Relaxed structures from a DFT study of the aqueous equilibrium [Cu(H2O)4]⁺ + C6H12NO4⁻ ⇌ [Cu(C6H12NO4)(H2O)] + 3 H2O; ligand, in any protonation state: bicinate

They can include metastable forms and fragments. Learned potentials proposed many of the starting structures.

A dissolved species (6 C, 1 Cu, 14 H, 1 N and 5 O atoms, singlet), relaxed in B3LYP-D4 in a continuum of water:
27
pbc="F F F"
Cu -0.427 1.756 -0.034
N -0.056 -0.378 0.585
C 1.032 -1.148 -0.051
C 2.274 -0.341 -0.408
O 2.149 0.397 -1.633
C -1.368 -1.025 0.363
C -1.955 -0.723 -1.002
O -2.244 0.681 -1.072
C 0.195 -0.199 2.019
C -0.598 0.949 2.659
O -0.955 1.921 1.912
O -0.81 0.896 3.89
H 1.331 -1.985 0.61
H 0.649 -1.604 -0.975
H 3.131 -1.029 -0.492
H 2.51 0.398 0.37
H -2.069 -0.661 1.128
H -1.291 -2.121 0.492
H -2.881 -1.307 -1.131
H -1.258 -1.002 -1.808
H 1.256 0.055 2.169
H 0.004 -1.129 2.585
O 0.565 2.533 -1.623
H 2.013 -0.222 -2.367
H -2.407 0.929 -1.995
H 0.016 2.581 -2.421
H 1.198 1.78 -1.772

A dissolved species (6 C, 1 Cu, 16 H, 1 N and 6 O atoms, singlet), relaxed in B3LYP-D4 in a continuum of water:
30
pbc="F F F"
Cu -1.042 -0.351 1.23
N -0.05 0.67 -0.523
C 0.776 -0.171 -1.417
C 0.19 -1.51 -1.835
O 0.106 -2.474 -0.781
C 0.768 1.794 0
C 1.418 1.569 1.353
O 2.263 0.406 1.368
C -1.234 1.193 -1.214
C -2.355 1.652 -0.269
O -2.43 1.108 0.881
O -3.165 2.503 -0.699
H 1.011 0.391 -2.344
H 1.733 -0.358 -0.912
H -0.83 -1.412 -2.232
H 0.823 -1.907 -2.647
H 0.117 2.671 0.13
H 1.53 2.078 -0.75
H 0.637 1.458 2.127
H 2.013 2.462 1.6
H -0.977 2.022 -1.898
H -1.679 0.397 -1.831
O 0.394 -1.28 2.421
O -2.151 -2.328 0.679
H 0.966 -2.553 -0.338
H 2.95 0.531 2.039
H 1.219 -0.855 2.082
H 0.478 -2.222 2.206
H -1.349 -2.544 0.145
H -2.128 -2.94 1.43

A dissolved species (6 C, 1 Cu, 12 H, 1 N and 4 O atoms, singlet), relaxed in B3LYP-D4 in a continuum of water:
24
pbc="F F F"
Cu 0.221 -1.615 0.777
N -0.026 0.43 -0.145
C 1.171 1.148 0.315
C 1.621 0.688 1.698
O 1.884 -0.732 1.736
C -0.084 0.163 -1.588
C -0.758 -1.165 -1.916
O -0.095 -2.277 -1.282
C -1.284 0.915 0.422
C -2.193 -0.133 1.097
O -3.367 0.226 1.348
O -1.717 -1.273 1.401
H 1.015 2.244 0.346
H 1.984 0.954 -0.399
H 0.838 0.863 2.451
H 2.525 1.237 2.001
H 0.946 0.133 -1.974
H -0.619 0.967 -2.131
H -0.77 -1.314 -3.006
H -1.797 -1.189 -1.557
H -1.887 1.439 -0.341
H -1.07 1.655 1.209
H 0.745 -2.446 -1.736
H 2.718 -0.916 1.274

A dissolved species (6 C, 1 Cu, 14 H, 1 N and 5 O atoms, singlet), relaxed in B3LYP-D4 in a continuum of water:
27
pbc="F F F"
Cu -1.761 -0.187 -0.028
N 0.497 -0.184 0.118
C 0.969 -0.712 -1.179
C 0.113 -1.828 -1.756
O -1.237 -1.41 -1.997
C 1.167 1.102 0.417
C 0.416 2.016 1.379
O -0.595 2.815 0.743
C 0.713 -1.146 1.21
C -0.411 -2.163 1.456
O -1.594 -1.859 1.091
O -0.113 -3.213 2.065
H 0.972 0.122 -1.897
H 2.011 -1.08 -1.094
H 0.576 -2.174 -2.694
H 0.053 -2.693 -1.082
H 1.307 1.646 -0.528
H 2.179 0.913 0.824
H -0.098 1.44 2.162
H 1.137 2.686 1.872
H 0.793 -0.595 2.16
H 1.665 -1.691 1.078
O -2.666 1.577 -0.382
H -2.736 1.786 -1.326
H -1.948 2.167 -0.023
H -0.167 3.45 0.148
H -1.243 -0.785 -2.738

A dissolved species with 12 outer waters (6 C, 1 Cu, 38 H, 1 N and 17 O atoms, singlet), relaxed in B3LYP-D4 in a continuum of water:
63
pbc="F F F"
Cu -0.533 -0.353 -0.348
N 0.069 -2.012 0.955
C 1.103 -2.935 0.432
C 2.274 -2.28 -0.285
O 1.955 -1.973 -1.646
C -1.203 -2.735 1.196
C -2.053 -2.87 -0.056
O -2.422 -1.553 -0.476
C 0.525 -1.346 2.182
C -0.183 -0.024 2.48
O -0.765 0.576 1.523
O -0.113 0.435 3.647
H 1.499 -3.547 1.265
H 0.622 -3.629 -0.271
H 3.117 -2.989 -0.27
H 2.602 -1.367 0.242
H -1.784 -2.174 1.942
H -1.008 -3.736 1.622
H -2.952 -3.461 0.182
H -1.506 -3.381 -0.864
H 1.589 -1.083 2.08
H 0.445 -2.008 3.063
O 0.446 0.173 -2.037
H 2.801 -1.772 -2.123
H -2.813 -1.523 -1.38
H -0.1 0.11 -2.868
H 1.051 -0.621 -2.026
O 1.155 -0.899 5.683
H 1.186 -0.257 6.407
H 0.701 -0.424 4.945
O -3.677 1.62 -1.418
H -3.699 1.275 -0.496
H -2.803 2.073 -1.487
O -3.581 0.377 1.107
H -2.726 0.676 1.471
H -3.313 -0.432 0.614
O -0.777 3.25 1.31
H -0.769 2.261 1.373
H -0.869 3.506 2.253
O -1.185 2.875 -1.516
H -1.081 3.153 -0.584
H -0.524 2.174 -1.637
O 4.678 1.241 -2.215
H 4.651 1.845 -2.972
H 3.87 1.461 -1.678
O 2.475 1.627 -0.716
H 1.709 1.279 -1.214
H 2.194 2.504 -0.36
O -1.101 -0.085 -4.206
H -1.981 -0.287 -3.8
H -1.229 0.743 -4.692
O 1.68 4.007 0.399
H 1.523 4.702 -0.257
H 0.781 3.773 0.746
O -3.391 -0.653 -2.834
H -4.213 -0.894 -3.286
H -3.574 0.206 -2.359
O -0.903 3.051 4.108
H -0.19 3.448 4.63
H -0.62 2.114 3.96
O 4.283 -1.375 -2.886
H 4.208 -1.442 -3.85
H 4.447 -0.413 -2.704
